Relaxed structures from a DFT study of Al in place of Hf paired with a vacancy of O at the 180° domain wall on (010) in polar orthorhombic (Pca21) Hf0.5Zr0.5O2

They can include metastable forms and reference structures, such as a clean host or a free molecule. Learned potentials proposed many of the starting structures, and made any amorphous part.

The defect with the wall at one place (AlHf35O143Zr36, charge +1), relaxed in r2SCAN+rVV10:
215
Lattice="5.0629 5.2509 0 -5.0629 5.2509 0 -0.0001 0.0004 45.5355" pbc="T T T"
O -3.773 6.341 0.002
O 1.29 6.34 0.002
Hf 0.072 2.577 1.204
Zr -2.42 5.361 1.229
Zr 2.642 5.361 1.229
Hf 0.072 7.828 1.204
O 1.787 1.964 2.232
O 1.787 7.215 2.232
O -0.74 0.833 2.271
O -0.74 6.084 2.271
O -0.83 3.492 2.777
O -3.361 4.554 2.829
O 1.701 4.554 2.829
O -0.83 8.743 2.777
Zr -2.536 2.812 3.878
Zr 2.527 2.812 3.878
Hf -0.007 5.149 3.895
Hf -0.007 10.4 3.895
O -1.25 1.474 4.896
O -3.796 6.489 4.894
O 1.267 6.489 4.894
O -1.25 6.724 4.896
O 1.268 3.87 5.246
O -1.247 4.09 5.245
O 3.816 4.09 5.245
O 1.268 9.121 5.246
Hf 0.002 2.51 6.247
Hf 0.002 7.761 6.247
Zr -2.528 5.446 6.255
Zr 2.535 5.446 6.255
O 1.801 1.98 7.246
O 1.801 7.231 7.246
O -0.72 0.774 7.272
O -0.72 6.025 7.272
O -0.719 3.394 7.93
O -0.719 8.645 7.93
O -3.26 4.608 7.957
O 1.803 4.608 7.957
Zr -2.534 2.82 8.934
Zr 2.529 2.819 8.934
Hf -0.005 5.131 8.94
Hf -0.005 10.382 8.94
O -1.266 1.458 9.959
O -3.813 6.491 9.958
O 1.25 6.491 9.958
O -1.266 6.709 9.96
O 1.259 3.854 10.308
O -1.257 4.098 10.305
O 3.806 4.098 10.305
O 1.259 9.105 10.309
Hf -0.027 2.517 11.291
Zr -2.557 5.427 11.315
Zr 2.506 5.427 11.315
Hf -0.027 7.768 11.291
O 1.662 1.909 12.38
O -0.868 6.122 12.434
O 4.195 6.121 12.434
O 1.662 7.16 12.379
O -0.771 3.453 12.923
O -0.771 8.704 12.923
O -3.303 4.58 12.971
O 1.759 4.579 12.97
Zr -2.442 2.717 13.953
Hf 0.037 5.18 13.986
Zr -2.44 7.968 13.953
Hf 0.038 10.432 13.987
O -1.3 1.466 15.212
O 1.261 3.679 15.193
O -1.252 4.167 15.236
O 3.81 4.168 15.236
O -1.3 6.717 15.212
O 1.26 8.93 15.194
O -3.857 6.381 15.261
O 1.207 6.381 15.257
Hf -0.064 2.678 16.404
Zr -2.638 5.131 16.427
Zr 2.424 5.132 16.424
Hf -0.065 7.93 16.405
O -1.801 3.268 17.457
O 0.731 4.42 17.498
O -1.8 8.52 17.459
O 0.729 9.672 17.5
O 0.758 1.777 18.041
O 0.76 7.023 18.035
O -1.768 5.92 18.082
O 3.296 5.922 18.081
Hf -0.039 0.092 19.102
Hf -0.035 5.339 19.101
Zr -2.572 7.684 19.082
Zr 2.494 7.675 19.079
O 1.212 3.77 20.136
O -1.305 3.986 20.125
O 3.756 4.001 20.126
O 1.21 9.019 20.132
O -3.881 6.396 20.491
O 1.185 6.397 20.481
O -1.331 6.61 20.484
O 3.729 6.613 20.497
Zr -2.595 5.024 21.439
Hf -0.061 7.973 21.449
Hf -0.06 2.724 21.462
Zr 2.469 5.041 21.469
O -1.876 3.248 22.488
O 0.644 4.467 22.499
O -1.881 8.499 22.455
O 0.661 9.703 22.521
O 0.612 1.843 23.181
O -1.903 5.864 23.182
O 3.172 5.873 23.237
O 0.627 7.104 23.157
Hf -0.121 5.351 24.136
Zr -2.586 7.622 24.123
Hf -0.069 0.09 24.155
Zr 2.447 7.654 24.163
O 1.19 3.759 25.15
O 3.732 3.933 25.116
O -1.339 3.959 25.188
O 1.175 9.006 25.257
O -3.885 6.368 25.527
O 1.14 6.37 25.477
O -1.349 6.624 25.559
O 3.689 6.533 25.676
Zr 2.371 4.948 26.348
Hf -0.043 2.669 26.561
Zr -2.613 5.038 26.569
Hf -0.052 7.992 26.577
O 3.246 3.416 27.541
O -1.785 3.216 27.553
O 0.724 4.389 27.558
O 0.718 9.675 27.747
O -1.696 5.97 28.149
O 0.978 6.958 28.067
O 0.691 1.701 28.184
Hf 0.036 5.407 29.21
Zr -2.563 7.676 29.184
Al -4.859 5.347 29.343
Zr 2.475 7.856 29.279
O 3.914 4.145 30.085
O -1.22 1.378 30.221
O 1.29 3.818 30.155
O -1.236 4.092 30.189
O 1.28 9.126 30.248
O -3.809 6.404 30.536
O 1.276 6.488 30.549
O -1.245 6.704 30.517
Hf 0.012 2.762 31.518
Zr 2.6 5.093 31.482
Zr -2.503 5.124 31.589
Hf 0.006 8.068 31.567
O -1.804 3.26 32.455
O 0.726 4.511 32.498
O -1.806 8.562 32.466
O -4.31 4.518 32.58
O 3.337 5.96 33.143
O 0.77 1.896 33.179
O -1.757 5.94 33.243
O 0.736 7.146 33.205
Hf 0.044 0.176 34.244
Hf 0.059 5.401 34.221
Zr -2.487 7.724 34.235
Zr 2.561 7.72 34.221
O 1.285 3.839 35.189
O -1.233 4.029 35.17
O 3.827 4.039 35.172
O 1.288 9.091 35.203
O -1.222 1.407 35.558
O -3.757 6.481 35.572
O 1.31 6.464 35.563
O -1.21 6.654 35.581
Hf 0.034 2.791 36.577
Zr -2.489 5.087 36.582
Zr 2.567 5.088 36.589
Hf 0.04 8.039 36.578
O -1.783 3.299 37.538
O -1.784 8.55 37.538
O -4.326 4.533 37.568
O 0.735 4.53 37.565
O 0.739 1.9 38.242
O 0.745 7.145 38.238
O -1.781 5.929 38.271
O 3.287 5.933 38.265
Hf 0.033 0.156 39.273
Hf 0.031 5.407 39.275
Zr -2.501 7.718 39.267
Zr 2.563 7.72 39.269
O 1.276 3.829 40.254
O -1.239 4.041 40.254
O 3.824 4.042 40.252
O 1.276 9.078 40.255
O -1.226 1.421 40.613
O -3.771 6.448 40.611
O 1.292 6.448 40.609
O -1.225 6.672 40.613
Hf 0.043 2.768 41.625
Zr -2.492 5.102 41.642
Zr 2.572 5.102 41.641
Hf 0.042 8.019 41.625
O -1.685 3.349 42.664
O -4.218 4.44 42.712
O 0.845 4.44 42.711
O -1.685 8.6 42.663
O 0.78 1.84 43.242
O 0.78 7.091 43.241
O -1.746 5.945 43.278
O 3.317 5.945 43.278
Hf -0.023 0.09 44.319
Hf -0.023 5.34 44.319
Zr -2.59 7.801 44.297
Zr 2.472 7.801 44.296
O -1.227 1.571 45.505
O 1.268 3.791 45.503
O -1.243 4.122 45.525
O 3.82 4.122 45.525
O -1.227 6.822 45.505
O 1.268 9.042 45.503

The defect with the wall at one place (AlHf35O143Zr36, charge +1), relaxed in r2SCAN+rVV10:
215
Lattice="5.0629 5.2509 0 -5.0629 5.2509 0 -0.0001 0.0004 45.5355" pbc="T T T"
O 1.229 3.806 0.005
O -3.906 6.358 0.029
O 1.157 6.359 0.026
O 1.228 9.056 0.004
O -1.276 4.151 0.061
O 3.787 4.153 0.064
Hf -0.025 2.603 1.184
Zr -2.509 5.399 1.207
Zr 2.55 5.399 1.204
Hf -0.027 7.853 1.185
O 1.704 7.263 2.25
O -0.834 0.877 2.299
O 1.704 2.009 2.251
O -0.82 6.116 2.285
O -0.842 3.511 2.827
O -0.846 8.762 2.825
O -3.38 4.613 2.867
O 1.682 4.617 2.865
Zr -2.567 2.848 3.853
Zr 2.483 2.856 3.857
Hf -0.046 5.196 3.881
Hf -0.049 10.446 3.877
O 1.208 1.285 4.918
O -1.291 1.525 4.946
O 1.218 6.539 4.922
O -1.302 6.77 4.91
O 1.247 3.912 5.262
O -1.261 4.146 5.28
O 3.803 4.153 5.279
O 1.255 9.166 5.261
Hf -0.027 2.572 6.243
Zr -2.571 5.489 6.224
Hf -0.022 7.822 6.219
Zr 2.505 5.505 6.251
O 1.759 2.01 7.258
O -0.797 6.116 7.287
O 1.756 7.288 7.286
O -0.801 0.881 7.401
O 1.772 4.652 7.93
O -0.71 8.718 7.93
O -0.72 3.447 7.969
O -3.252 4.64 7.982
Zr -2.501 2.868 8.943
Zr 2.582 2.854 8.869
Hf -0.033 5.233 8.89
Hf 0.037 10.431 8.96
O 1.256 6.55 9.914
O -3.797 6.561 9.956
O -1.241 6.82 9.99
O 1.296 3.954 10.219
O -1.237 1.522 10.29
O -1.218 4.213 10.309
O 3.824 4.187 10.329
O 1.29 9.145 10.329
Zr 2.399 5.446 11.232
Hf 0.113 2.724 11.256
Hf 0 7.847 11.35
Zr -2.558 5.479 11.378
O 1.711 1.963 12.335
O 1.777 7.167 12.311
O -0.784 6.133 12.393
O -0.803 3.299 12.925
O 1.647 4.54 12.864
O -0.737 8.97 12.945
O -3.349 4.585 13.013
Zr -2.544 2.74 14.026
Zr 2.577 2.852 13.986
Hf -0.059 5.089 14.013
Al 0.256 10.005 14.242
O -1.365 1.458 15.008
O -3.98 6.252 14.992
O 1.19 6.385 14.975
O -1.339 6.693 14.975
O 1.267 3.764 15.279
O -1.27 4.053 15.329
O 3.874 4.069 15.334
O 1.261 8.972 15.37
Hf -0.038 2.396 16.32
Zr 2.535 5.382 16.348
Zr -2.597 5.378 16.371
Hf -0.056 7.657 16.402
O 1.785 1.92 17.284
O -0.767 5.941 17.345
O 1.755 7.148 17.33
O 4.302 5.957 17.369
O -0.772 3.319 17.993
O -3.329 4.53 18.037
O 1.749 4.526 18.016
O -0.778 8.579 18.027
Zr -2.583 2.75 19.037
Zr 2.463 2.756 19.039
Hf -0.056 5.044 19.038
Hf -0.067 10.307 19.065
O -1.307 1.378 20.017
O -3.853 6.442 19.998
O 1.209 6.435 20.005
O -1.308 6.627 20.001
O 1.197 3.817 20.388
O -1.316 3.999 20.386
O 3.737 3.996 20.398
O 1.199 9.068 20.395
Hf -0.059 2.434 21.392
Zr -2.586 5.385 21.392
Zr 2.47 5.388 21.398
Hf -0.061 7.68 21.384
O 1.765 1.925 22.354
O -0.759 5.944 22.383
O 4.305 5.946 22.386
O 1.762 7.176 22.359
O -0.76 3.326 23.061
O 1.758 4.547 23.086
O -3.299 4.551 23.087
O -0.757 8.575 23.06
Zr -2.586 2.761 24.076
Zr 2.479 2.76 24.074
Hf -0.054 5.07 24.084
Hf -0.052 10.319 24.081
O -1.304 1.399 25.07
O -3.852 6.439 25.068
O 1.21 6.439 25.069
O -1.303 6.649 25.07
O 1.205 3.807 25.429
O -1.312 4.033 25.427
O 3.751 4.033 25.425
O 1.205 9.058 25.43
Hf -0.069 2.462 26.429
Zr -2.598 5.379 26.445
Zr 2.466 5.378 26.444
Hf -0.069 7.713 26.43
O 1.651 1.876 27.48
O -0.881 6.049 27.529
O 4.183 6.049 27.528
O 1.651 7.127 27.48
O -0.802 3.392 28.052
O -3.341 4.536 28.088
O 1.722 4.536 28.088
O -0.803 8.643 28.052
Zr -2.498 2.685 29.096
Zr 2.565 2.685 29.096
Hf 0.001 5.146 29.118
Hf 0.001 10.397 29.119
O -1.309 1.445 30.323
O 1.209 3.668 30.315
O -1.31 4.148 30.342
O 3.753 4.148 30.342
O -3.86 6.371 30.335
O 1.203 6.371 30.335
O -1.309 6.696 30.323
O 1.209 8.919 30.315
Hf -0.103 2.67 31.536
Hf -0.103 7.92 31.536
Zr -2.667 5.132 31.558
Zr 2.396 5.132 31.558
O -1.822 3.282 32.571
O 0.703 4.422 32.606
O -1.822 8.533 32.571
O 0.703 9.673 32.606
O 0.777 1.767 33.127
O 0.777 7.018 33.127
O -1.755 5.94 33.176
O 3.308 5.94 33.176
Hf -0.036 0.102 34.224
Hf -0.036 5.353 34.224
Zr -2.571 7.69 34.209
Zr 2.491 7.69 34.209
O 1.208 3.782 35.234
O -1.31 4.012 35.231
O 3.753 4.012 35.231
O 1.208 9.033 35.234
O -1.318 1.381 35.587
O -3.867 6.415 35.586
O 1.196 6.415 35.586
O -1.318 6.632 35.587
Hf -0.051 2.745 36.573
Zr -2.583 5.059 36.581
Zr 2.48 5.059 36.581
Hf -0.051 7.996 36.573
O -1.851 3.276 37.581
O 0.669 4.481 37.608
O -1.851 8.527 37.581
O 0.669 9.732 37.608
O 0.658 1.864 38.266
O -1.865 5.898 38.293
O 3.199 5.898 38.293
O 0.658 7.115 38.266
Hf -0.056 0.127 39.264
Hf -0.056 5.378 39.264
Zr -2.592 7.69 39.258
Zr 2.472 7.689 39.258
O 1.206 3.801 40.294
O -1.31 4.02 40.291
O 3.753 4.02 40.292
O 1.206 9.052 40.293
O -1.327 1.408 40.641
O -3.874 6.41 40.637
O 1.189 6.41 40.637
O -1.327 6.659 40.641
Hf -0.04 2.744 41.611
Zr -2.571 5.085 41.637
Zr 2.492 5.086 41.638
Hf -0.04 7.996 41.611
O -1.711 3.365 42.719
O -1.71 8.616 42.719
O 0.82 4.376 42.78
O 0.819 9.627 42.779
O 0.698 1.799 43.243
O 0.699 7.05 43.241
O -1.834 5.942 43.295
O 3.23 5.941 43.297
Zr 2.35 2.556 44.263
Hf -0.118 5.337 44.304
Hf 4.947 5.335 44.305
Zr 2.351 7.807 44.264
O -1.353 1.602 45.517
O -1.354 6.854 45.514

The defect with the wall at one place (AlHf35O143Zr36, charge +1), relaxed in r2SCAN+rVV10:
215
Lattice="5.0629 5.2509 0 -5.0629 5.2509 0 -0.0001 0.0004 45.5355" pbc="T T T"
O -1.257 4.112 0.005
O 3.806 4.113 0.005
O -3.814 6.333 0.009
O 1.249 6.333 0.009
Hf 0.04 2.565 1.2
Zr -2.455 5.352 1.223
Zr 2.608 5.352 1.223
Hf 0.04 7.816 1.2
O 1.757 1.955 2.239
O 1.757 7.206 2.239
O -0.769 0.817 2.276
O -0.769 6.068 2.276
O -0.842 3.47 2.795
O -3.374 4.55 2.844
O 1.689 4.55 2.844
O -0.842 8.721 2.795
Zr -2.56 2.8 3.876
Zr 2.503 2.8 3.876
Hf -0.031 5.137 3.892
Hf -0.031 10.388 3.892
O -1.279 1.459 4.906
O -3.825 6.479 4.904
O 1.238 6.479 4.904
O -1.279 6.71 4.906
O 1.248 3.858 5.258
O -1.266 4.078 5.256
O 3.797 4.078 5.256
O 1.248 9.109 5.257
Hf -0.023 2.498 6.245
Hf -0.023 7.749 6.245
Zr -2.554 5.433 6.252
Zr 2.509 5.433 6.252
O 1.772 1.964 7.258
O -0.748 6.015 7.283
O 4.315 6.015 7.285
O 1.773 7.216 7.257
O -0.739 3.379 7.94
O -0.738 8.63 7.94
O -3.278 4.597 7.967
O 1.784 4.597 7.966
Zr -2.553 2.807 8.931
Zr 2.51 2.807 8.931
Hf -0.025 5.117 8.937
Hf -0.024 10.369 8.939
O -1.29 1.446 9.975
O -3.838 6.476 9.973
O 1.224 6.477 9.968
O -1.292 6.696 9.971
O 1.244 3.836 10.317
O -1.272 4.088 10.315
O 3.791 4.09 10.315
O 1.244 9.088 10.318
Hf -0.047 2.505 11.291
Zr -2.577 5.412 11.316
Zr 2.482 5.414 11.312
Hf -0.048 7.754 11.289
O 1.622 1.88 12.404
O 1.625 7.135 12.396
O -0.902 6.117 12.451
O 4.148 6.126 12.464
O -0.79 3.443 12.929
O -0.789 8.698 12.926
O -3.321 4.555 12.978
O 1.737 4.556 12.97
Zr -2.449 2.693 13.948
Zr 2.61 2.71 13.947
Hf 0.025 5.166 13.983
Hf 0.025 10.419 13.979
O -1.334 1.462 15.249
O 1.259 3.665 15.206
O -1.258 4.151 15.246
O 3.805 4.167 15.241
O -1.329 6.704 15.219
O 1.256 8.91 15.206
O -3.889 6.359 15.278
O 1.182 6.358 15.262
Hf -0.074 2.668 16.414
Zr -2.658 5.109 16.407
Zr 2.415 5.128 16.438
Hf -0.08 7.908 16.396
O -1.795 3.264 17.498
O 0.728 4.402 17.51
O -1.808 8.516 17.451
O 0.746 9.635 17.542
O 0.734 1.753 18.048
O 0.754 7.009 18.014
O -1.788 5.919 18.06
O 3.28 5.915 18.132
Hf -0.048 0.059 19.107
Hf -0.105 5.315 19.078
Zr -2.567 7.642 19.061
Zr 2.463 7.667 19.103
O 1.198 3.726 20.13
O 3.736 3.955 20.092
O -1.335 3.979 20.161
O 1.181 8.97 20.234
O 1.139 6.34 20.401
O -3.886 6.343 20.468
O -1.346 6.636 20.489
O 3.683 6.549 20.622
Zr 2.368 4.955 21.318
Hf -0.038 2.656 21.52
Zr -2.612 5.036 21.531
Hf -0.054 7.968 21.539
O -1.761 3.225 22.525
O 3.265 3.421 22.511
O 0.74 4.366 22.532
O 0.745 9.65 22.724
O 1.026 6.924 22.997
O 0.709 1.677 23.134
O -1.662 5.988 23.085
Zr -2.562 7.679 24.138
Hf 0.043 5.401 24.166
Zr 2.478 7.859 24.234
Al -4.847 5.334 24.303
O 3.919 4.156 25.049
O 1.294 3.812 25.121
O -1.222 1.391 25.187
O -1.234 4.101 25.15
O 1.283 9.119 25.217
O -3.809 6.399 25.493
O 1.272 6.486 25.502
O -1.246 6.711 25.469
Zr 2.6 5.097 26.442
Hf 0.013 2.761 26.478
Hf 0.005 8.067 26.528
Zr -2.501 5.126 26.55
O -1.8 3.264 27.419
O -1.804 8.565 27.428
O -4.307 4.518 27.544
O 0.729 4.513 27.459
O 0.774 1.897 28.139
O 3.34 5.962 28.104
O -1.752 5.945 28.203
O 0.742 7.146 28.166
Hf 0.046 0.178 29.204
Hf 0.061 5.403 29.181
Zr -2.485 7.726 29.195
Zr 2.564 7.721 29.181
O 1.287 3.841 30.149
O -1.231 4.029 30.13
O 3.829 4.039 30.132
O 1.289 9.093 30.163
O -1.221 1.406 30.52
O -3.756 6.484 30.535
O 1.311 6.467 30.526
O -1.21 6.653 30.543
Hf 0.033 2.794 31.536
Zr -2.489 5.086 31.54
Zr 2.567 5.086 31.547
Hf 0.039 8.041 31.537
O -1.794 3.294 32.491
O -4.338 4.541 32.521
O 0.724 4.537 32.518
O -1.794 8.544 32.491
O 0.732 1.905 33.209
O -1.788 5.924 33.238
O 3.28 5.928 33.232
O 0.738 7.151 33.205
Hf 0.038 0.163 34.235
Hf 0.036 5.413 34.236
Zr -2.496 7.711 34.228
Zr 2.569 7.713 34.23
O 1.281 3.843 35.193
O -1.234 4.025 35.193
O 3.829 4.026 35.191
O 1.282 9.093 35.194
O -1.224 1.398 35.585
O -3.769 6.471 35.583
O 1.294 6.471 35.582
O -1.223 6.648 35.585
Hf 0.032 2.786 36.576
Zr -2.501 5.082 36.583
Zr 2.562 5.082 36.582
Hf 0.031 8.038 36.576
O -1.794 3.292 37.549
O -1.794 8.543 37.548
O -4.335 4.524 37.576
O 0.728 4.523 37.575
O 0.722 1.893 38.253
O -1.798 5.92 38.279
O 3.265 5.92 38.279
O 0.722 7.144 38.253
Hf 0.015 0.15 39.273
Hf 0.015 5.401 39.272
Zr -2.518 7.711 39.265
Zr 2.545 7.711 39.265
O 1.263 3.821 40.266
O -1.251 4.033 40.264
O 3.812 4.033 40.264
O 1.263 9.072 40.266
O -1.248 1.414 40.623
O -3.793 6.438 40.621
O 1.269 6.438 40.62
O -1.248 6.665 40.623
Hf 0.024 2.76 41.623
Zr -2.509 5.093 41.639
Zr 2.553 5.093 41.639
Hf 0.024 8.011 41.623
O -1.694 3.348 42.679
O -4.226 4.422 42.729
O 0.837 4.422 42.73
O -1.694 8.599 42.679
O 0.752 1.828 43.248
O 0.752 7.079 43.248
O -1.773 5.939 43.285
O 3.289 5.939 43.285
Hf -0.054 0.079 44.315
Zr 2.44 2.543 44.291
Hf -0.054 5.33 44.315
Zr 2.44 7.794 44.291
O -1.269 1.563 45.513
O 1.253 3.783 45.521
O -1.269 6.814 45.513
O 1.253 9.034 45.521

The defect with the wall at one place (AlHf35O143Zr36, charge +1), relaxed in r2SCAN+rVV10:
215
Lattice="5.0629 5.2509 0 -5.0629 5.2509 0 -0.0001 0.0004 45.5355" pbc="T T T"
O 1.225 3.778 -0.004
O -1.287 4.102 0.006
O 3.776 4.102 0.006
O -3.836 6.326 0.014
O 1.227 6.326 0.014
O 1.225 9.029 -0.004
Hf 0.022 2.551 1.209
Zr -2.478 5.342 1.23
Zr 2.584 5.342 1.23
Hf 0.022 7.802 1.209
O 1.744 1.942 2.241
O 1.744 7.193 2.241
O -0.781 6.047 2.276
O 4.282 6.047 2.276
O -0.855 3.453 2.802
O -0.855 8.704 2.803
O -3.386 4.534 2.851
O 1.677 4.534 2.851
Zr -2.573 2.784 3.883
Zr 2.49 2.784 3.883
Hf -0.045 5.119 3.898
Hf -0.045 10.37 3.898
O -1.288 1.438 4.903
O -3.834 6.464 4.9
O 1.229 6.464 4.9
O -1.288 6.689 4.903
O 1.236 3.845 5.262
O -1.278 4.054 5.26
O 3.785 4.054 5.26
O 1.237 9.096 5.262
Hf -0.028 2.474 6.245
Hf -0.028 7.725 6.245
Zr -2.559 5.417 6.252
Zr 2.504 5.417 6.252
O 1.788 1.955 7.242
O 1.789 7.207 7.241
O -0.731 5.981 7.267
O 4.332 5.981 7.268
O -0.73 3.351 7.946
O -0.729 8.601 7.946
O -3.269 4.583 7.974
O 1.793 4.583 7.973
Zr -2.561 2.792 8.933
Zr 2.502 2.791 8.932
Hf -0.032 5.088 8.939
Hf -0.031 10.338 8.939
O -1.291 1.402 9.935
O -3.838 6.475 9.935
O 1.226 6.476 9.932
O -1.292 6.653 9.935
O 1.238 3.845 10.324
O -1.276 4.028 10.325
O 3.787 4.031 10.325
O 1.239 9.097 10.327
Hf -0.03 2.457 11.274
Zr -2.56 5.409 11.286
Zr 2.499 5.41 11.281
Hf -0.031 7.708 11.277
O 1.786 1.94 12.286
O -0.725 5.968 12.308
O 4.324 5.978 12.319
O 1.79 7.194 12.286
O -0.714 3.333 12.995
O -3.246 4.574 13.024
O 1.809 4.573 13.013
O -0.711 8.585 12.992
Zr -2.532 2.771 13.963
Zr 2.518 2.779 13.965
Hf -0.013 5.07 13.969
Hf -0.017 10.332 13.971
O -1.27 1.41 15.02
O 1.242 6.447 14.984
O -3.834 6.454 14.992
O -1.283 6.638 14.982
O 1.254 3.807 15.348
O -1.248 4.033 15.385
O 3.808 4.042 15.358
O 1.263 9.069 15.356
Hf -0.026 2.472 16.348
Zr -2.564 5.387 16.309
Zr 2.501 5.395 16.339
Hf -0.005 7.7 16.296
O 1.704 1.841 17.381
O -0.844 6.032 17.413
O 1.727 7.139 17.394
O 4.213 6.044 17.495
O -0.717 8.612 17.949
O -3.228 4.471 18.038
O 1.731 4.497 17.962
O -0.724 3.316 18.083
Zr 2.615 2.738 18.949
Hf -0.011 5.131 18.983
Hf 0.112 10.329 18.952
Zr -2.481 2.695 19.075
O 1.26 6.376 20.039
O -3.826 6.407 20.092
O 3.826 4.209 20.213
O -1.264 6.801 20.202
O 1.313 3.768 20.261
O -1.26 4.237 20.38
O 1.279 8.97 20.406
O -1.358 1.537 20.577
Zr 2.399 5.215 21.36
Hf 0.019 2.756 21.464
Zr -2.72 5.337 21.506
Hf -0.079 7.863 21.517
O 1.261 1.648 22.617
O 1.462 6.855 22.626
O -1.481 8.894 22.592
O 1.093 4.301 22.701
O -1.246 6.256 22.764
O -1.287 3.375 22.878
O -3.961 4.316 22.947
Zr 2.468 2.608 23.998
Hf -0.105 5.194 24.087
Zr 2.397 7.879 24.157
Al 0.251 10.153 24.426
O 3.788 4.243 25.111
O 1.169 3.661 25.198
O -1.406 4.224 25.274
O -4.021 6.255 25.268
O 1.058 6.334 25.302
O -1.506 1.571 25.422
O -1.479 6.808 25.379
O 1.163 8.899 25.386
Hf -0.149 2.734 26.52
Zr 2.435 5.176 26.482
Zr -2.711 5.21 26.608
Hf -0.204 7.926 26.605
O 3.199 3.421 27.508
O 0.704 4.476 27.529
O -1.802 3.43 27.585
O 0.669 9.696 27.609
O 0.861 1.773 28
O 3.342 6.047 28.091
O -1.654 6.106 28.074
O 0.822 7.06 28.085
Hf -0.054 0.164 29.21
Hf -0.015 5.392 29.191
Zr -2.572 7.753 29.202
Zr 2.494 7.752 29.202
O 1.185 3.821 30.175
O -1.324 4.089 30.191
O 3.731 4.072 30.169
O 1.191 9.076 30.197
O -1.305 1.439 30.536
O -3.849 6.478 30.507
O 1.211 6.456 30.533
O -1.306 6.687 30.524
Hf -0.059 2.804 31.569
Zr -2.591 5.109 31.569
Zr 2.475 5.105 31.576
Hf -0.053 8.04 31.563
O -1.869 3.313 32.526
O -1.872 8.558 32.516
O 0.646 9.794 32.546
O 0.657 4.539 32.55
O 0.679 1.9 33.213
O -1.841 5.943 33.245
O 3.219 5.943 33.246
O 0.677 7.153 33.219
Zr -2.563 7.721 34.249
Hf -0.031 0.169 34.258
Hf -0.032 5.421 34.26
Zr 2.499 7.723 34.253
O 1.213 3.848 35.213
O -1.302 4.036 35.214
O 3.761 4.035 35.21
O 1.213 9.1 35.213
O -1.289 1.406 35.602
O -3.835 6.477 35.598
O 1.228 6.476 35.601
O -1.289 6.657 35.602
Hf -0.032 2.792 36.597
Zr -2.566 5.09 36.604
Zr 2.498 5.089 36.603
Hf -0.032 8.043 36.597
O -1.855 3.298 37.564
O 0.668 4.529 37.592
O -1.855 8.549 37.564
O 0.667 9.78 37.591
O 0.669 1.898 38.268
O -1.851 5.925 38.295
O 3.212 5.925 38.295
O 0.668 7.15 38.269
Hf -0.035 0.155 39.291
Hf -0.035 5.406 39.291
Zr -2.567 7.714 39.284
Zr 2.496 7.714 39.283
O 1.215 3.826 40.278
O -1.299 4.035 40.276
O 3.764 4.035 40.276
O 1.215 9.077 40.278
O -1.293 1.417 40.637
O -3.838 6.442 40.634
O 1.224 6.442 40.634
O -1.293 6.668 40.637
Hf -0.018 2.761 41.638
Hf -0.018 8.012 41.638
Zr -2.553 5.096 41.653
Zr 2.51 5.096 41.653
O -1.739 3.347 42.687
O 0.793 4.427 42.736
O -1.739 8.598 42.687
O 0.793 9.678 42.735
O 0.717 1.833 43.26
O -1.807 5.938 43.296
O 3.256 5.939 43.296
O 0.717 7.084 43.26
Zr 2.414 2.539 44.305
Hf -0.086 5.329 44.327
Hf 4.977 5.329 44.327
Zr 2.414 7.79 44.305
O -1.292 1.555 45.523
O -1.292 6.806 45.523
